Relaxed structures from a DFT study of COOH adsorbed on Rh(111) precovered with 6.0 CO per nm²

They can include metastable forms and reference structures, such as a clean host or a free molecule. Learned potentials proposed many of the starting structures, and made any amorphous part.

A slab (C7HO8Rh64), relaxed in rev-vdW-DF2 with the first 32 atoms held:
80
Lattice="10.7803 0 0 -5.3901 9.336 0 0 0 22.5" pbc="T T F"
Rh 0 1.556 6
Rh 2.695 1.556 6
Rh 5.39 1.556 6
Rh 8.085 1.556 6
Rh -1.347 3.89 6
Rh 1.347 3.89 6
Rh 4.043 3.89 6
Rh 6.738 3.89 6
Rh -2.695 6.224 6
Rh 0 6.224 6
Rh 2.695 6.224 6
Rh 5.39 6.224 6
Rh -4.043 8.558 6
Rh -1.348 8.558 6
Rh 1.348 8.558 6
Rh 4.043 8.558 6
Rh 1.347 0.778 8.2
Rh 4.043 0.778 8.2
Rh 6.738 0.778 8.2
Rh 9.433 0.778 8.2
Rh 0 3.112 8.2
Rh 2.695 3.112 8.2
Rh 5.39 3.112 8.2
Rh 8.085 3.112 8.2
Rh -1.347 5.446 8.2
Rh 1.347 5.446 8.2
Rh 4.043 5.446 8.2
Rh 6.738 5.446 8.2
Rh -2.695 7.78 8.2
Rh 0 7.78 8.2
Rh 2.695 7.78 8.2
Rh 5.39 7.78 8.2
Rh -4.043 7.006 10.342
Rh 2.683 0.007 10.365
Rh 5.386 0.018 10.386
Rh 8.079 0.003 10.366
Rh 10.772 0.004 10.378
Rh -1.344 2.332 10.35
Rh 1.339 2.341 10.372
Rh 4.046 2.327 10.363
Rh 6.732 2.33 10.358
Rh -2.696 4.675 10.365
Rh 0 4.678 10.364
Rh 2.704 4.658 10.406
Rh 5.373 4.673 10.367
Rh -1.343 7.009 10.369
Rh 1.347 7.01 10.365
Rh 4.033 7.003 10.37
Rh -0.024 1.58 12.511
Rh 2.667 1.563 12.576
Rh 8.082 1.566 12.57
Rh -1.346 3.886 12.585
Rh 4.038 3.869 12.575
Rh 6.736 3.898 12.563
Rh -2.729 6.229 12.59
Rh 2.686 6.207 12.582
Rh 0.007 6.259 12.588
Rh 5.39 6.253 12.577
Rh -4.052 8.556 12.587
Rh 1.302 8.58 12.638
Rh 5.382 1.631 12.665
Rh 1.323 3.905 12.677
Rh -1.363 8.563 12.664
Rh 4.026 8.573 12.713
C 2.638 0.019 14.004
C 8.022 0.119 14.005
C 8.081 4.667 13.953
C 4.093 6.887 14.01
C -0.039 7.756 14.068
C 5.132 2.364 14.504
C 1.211 3.977 14.525
O 4.37 3.368 14.603
O 8.073 4.657 15.139
O 2.559 0.108 15.182
O 7.925 0.249 15.191
O 4.041 6.781 15.187
O -0.02 7.67 15.246
H 6.298 1.172 15.469
O 5.627 1.885 15.62
O 1.153 4.024 15.672

A slab (C7HO8Rh64), relaxed in rev-vdW-DF2 with the first 32 atoms held:
80
Lattice="10.7803 0 0 -5.3901 9.336 0 0 0 22.5" pbc="T T F"
Rh 0 1.556 6
Rh 2.695 1.556 6
Rh 5.39 1.556 6
Rh 8.085 1.556 6
Rh -1.347 3.89 6
Rh 1.347 3.89 6
Rh 4.043 3.89 6
Rh 6.738 3.89 6
Rh -2.695 6.224 6
Rh 0 6.224 6
Rh 2.695 6.224 6
Rh 5.39 6.224 6
Rh -4.043 8.558 6
Rh -1.348 8.558 6
Rh 1.348 8.558 6
Rh 4.043 8.558 6
Rh 1.347 0.778 8.2
Rh 4.043 0.778 8.2
Rh 6.738 0.778 8.2
Rh 9.433 0.778 8.2
Rh 0 3.112 8.2
Rh 2.695 3.112 8.2
Rh 5.39 3.112 8.2
Rh 8.085 3.112 8.2
Rh -1.347 5.446 8.2
Rh 1.347 5.446 8.2
Rh 4.043 5.446 8.2
Rh 6.738 5.446 8.2
Rh -2.695 7.78 8.2
Rh 0 7.78 8.2
Rh 2.695 7.78 8.2
Rh 5.39 7.78 8.2
Rh -1.344 2.329 10.35
Rh -0.002 0.008 10.378
Rh 2.689 0.008 10.365
Rh 5.385 0.016 10.391
Rh 8.076 0.007 10.363
Rh 1.342 2.338 10.369
Rh 4.046 2.323 10.364
Rh 6.734 2.326 10.357
Rh -2.699 4.676 10.367
Rh -0.003 4.677 10.364
Rh 2.701 4.656 10.404
Rh 5.377 4.67 10.366
Rh -4.046 7.006 10.362
Rh -1.345 7.009 10.367
Rh 1.347 7.003 10.366
Rh 4.037 7.007 10.37
Rh -0.023 1.61 12.509
Rh 2.692 6.203 12.519
Rh 2.668 1.556 12.57
Rh 8.083 1.557 12.571
Rh -1.344 3.88 12.586
Rh 4.039 3.9 12.58
Rh 6.737 3.897 12.561
Rh -2.703 6.216 12.59
Rh 0.013 6.26 12.587
Rh 5.357 6.255 12.578
Rh 1.329 8.565 12.642
Rh 5.382 1.631 12.66
Rh 1.334 3.905 12.684
Rh -4.06 8.557 12.665
Rh -1.36 8.565 12.662
Rh 4.03 8.568 12.7
C 2.664 0.022 14.044
C 8.063 0.046 14.018
C 8.078 4.665 13.952
C -0.045 7.752 14.069
C 5.365 7.762 14.09
C 5.152 2.377 14.495
C 1.193 3.925 14.529
O 4.397 3.386 14.604
O 8.07 4.65 15.138
O 2.672 0.18 15.215
O 7.955 0.22 15.197
O -0.023 7.666 15.246
O 5.384 7.625 15.26
H 6.316 1.173 15.45
O 5.657 1.895 15.607
O 1.117 3.938 15.676

A slab (C7HO8Rh64), relaxed in rev-vdW-DF2 with the first 32 atoms held:
80
Lattice="10.7803 0 0 -5.3901 9.336 0 0 0 22.5" pbc="T T F"
Rh 0 1.556 6
Rh 2.695 1.556 6
Rh 5.39 1.556 6
Rh 8.085 1.556 6
Rh -1.347 3.89 6
Rh 1.347 3.89 6
Rh 4.043 3.89 6
Rh 6.738 3.89 6
Rh -2.695 6.224 6
Rh 0 6.224 6
Rh 2.695 6.224 6
Rh 5.39 6.224 6
Rh -4.043 8.558 6
Rh -1.348 8.558 6
Rh 1.348 8.558 6
Rh 4.043 8.558 6
Rh 1.347 0.778 8.2
Rh 4.043 0.778 8.2
Rh 6.738 0.778 8.2
Rh 9.433 0.778 8.2
Rh 0 3.112 8.2
Rh 2.695 3.112 8.2
Rh 5.39 3.112 8.2
Rh 8.085 3.112 8.2
Rh -1.347 5.446 8.2
Rh 1.347 5.446 8.2
Rh 4.043 5.446 8.2
Rh 6.738 5.446 8.2
Rh -2.695 7.78 8.2
Rh 0 7.78 8.2
Rh 2.695 7.78 8.2
Rh 5.39 7.78 8.2
Rh -4.043 7.004 10.342
Rh 0.001 0.007 10.372
Rh 2.683 0.011 10.359
Rh 5.387 0.012 10.374
Rh 8.085 0.007 10.361
Rh 1.346 2.343 10.367
Rh 4.043 2.329 10.364
Rh 6.732 2.338 10.351
Rh 9.43 2.334 10.368
Rh -2.693 4.672 10.366
Rh 0.004 4.673 10.364
Rh 2.705 4.656 10.413
Rh 5.373 4.672 10.368
Rh -1.345 7.006 10.37
Rh 1.341 7.009 10.366
Rh 4.034 7.001 10.368
Rh 8.058 1.533 12.592
Rh -0.032 1.569 12.584
Rh 2.665 1.561 12.571
Rh -1.348 3.913 12.588
Rh 4.051 3.871 12.583
Rh 6.734 3.892 12.559
Rh -2.736 6.228 12.591
Rh 2.687 6.235 12.588
Rh 0.006 6.256 12.612
Rh 5.385 6.253 12.576
Rh -4.027 8.54 12.584
Rh 1.298 8.597 12.579
Rh 5.396 1.604 12.656
Rh 1.327 3.904 12.663
Rh -1.359 8.563 12.657
Rh 4.031 8.572 12.658
C 2.635 0 14
C 9.418 0.807 14.029
C 8.077 4.669 13.954
C 4.046 6.976 14.004
C 0.031 7.781 14.023
C 5.052 2.263 14.497
C 1.196 3.906 14.514
O 4.423 3.35 14.613
O 8.056 4.652 15.14
O 2.56 0.087 15.179
O 9.406 0.917 15.206
O 4.033 6.867 15.181
O 0.136 7.839 15.207
H 5.8 0.776 15.432
O 5.4 1.655 15.615
O 1.13 3.906 15.661

A slab (C7HO8Rh64), relaxed in rev-vdW-DF2 with the first 32 atoms held:
80
Lattice="10.7803 0 0 -5.3901 9.336 0 0 0 22.5" pbc="T T F"
Rh 0 1.556 6
Rh 2.695 1.556 6
Rh 5.39 1.556 6
Rh 8.085 1.556 6
Rh -1.347 3.89 6
Rh 1.347 3.89 6
Rh 4.043 3.89 6
Rh 6.738 3.89 6
Rh -2.695 6.224 6
Rh 0 6.224 6
Rh 2.695 6.224 6
Rh 5.39 6.224 6
Rh -4.043 8.558 6
Rh -1.348 8.558 6
Rh 1.348 8.558 6
Rh 4.043 8.558 6
Rh 1.347 0.778 8.2
Rh 4.043 0.778 8.2
Rh 6.738 0.778 8.2
Rh 9.433 0.778 8.2
Rh 0 3.112 8.2
Rh 2.695 3.112 8.2
Rh 5.39 3.112 8.2
Rh 8.085 3.112 8.2
Rh -1.347 5.446 8.2
Rh 1.347 5.446 8.2
Rh 4.043 5.446 8.2
Rh 6.738 5.446 8.2
Rh -2.695 7.78 8.2
Rh 0 7.78 8.2
Rh 2.695 7.78 8.2
Rh 5.39 7.78 8.2
Rh 2.682 0.005 10.361
Rh 5.387 0.004 10.369
Rh 10.77 0.003 10.37
Rh 1.336 2.336 10.368
Rh 4.045 2.334 10.351
Rh 6.738 2.329 10.355
Rh 9.43 2.336 10.374
Rh -0.007 4.676 10.374
Rh 2.684 4.676 10.366
Rh 5.384 4.689 10.374
Rh 8.08 4.675 10.36
Rh -1.342 7.004 10.36
Rh 1.342 7.01 10.369
Rh 4.044 6.995 10.367
Rh 6.737 6.996 10.357
Rh 2.707 9.325 10.401
Rh 5.364 1.631 12.52
Rh 2.709 1.548 12.587
Rh 8.05 1.531 12.59
Rh -0.028 1.578 12.578
Rh 4.036 3.88 12.586
Rh 6.7 3.889 12.574
Rh -2.713 6.218 12.575
Rh 2.685 6.222 12.578
Rh -0.007 6.285 12.56
Rh 4.052 8.535 12.594
Rh -4.044 8.569 12.56
Rh -1.363 3.893 12.672
Rh 1.324 3.886 12.653
Rh 5.389 6.264 12.655
Rh -1.364 8.561 12.675
Rh 1.319 8.578 12.731
C 2.657 0.021 14.01
C 2.685 4.666 13.995
C 8.033 4.681 13.965
C -0.041 3.1 14.078
C -0.043 7.706 14.095
C 7.395 0.499 14.175
C 5.175 6.999 14.499
O 4.431 8.015 14.609
O 7.851 4.767 15.148
O 2.531 0.063 15.185
O -0.026 2.975 15.249
O 2.787 4.747 15.171
O 7.418 0.586 15.341
O -0.082 7.573 15.265
H 6.337 5.785 15.436
O 5.685 6.514 15.604
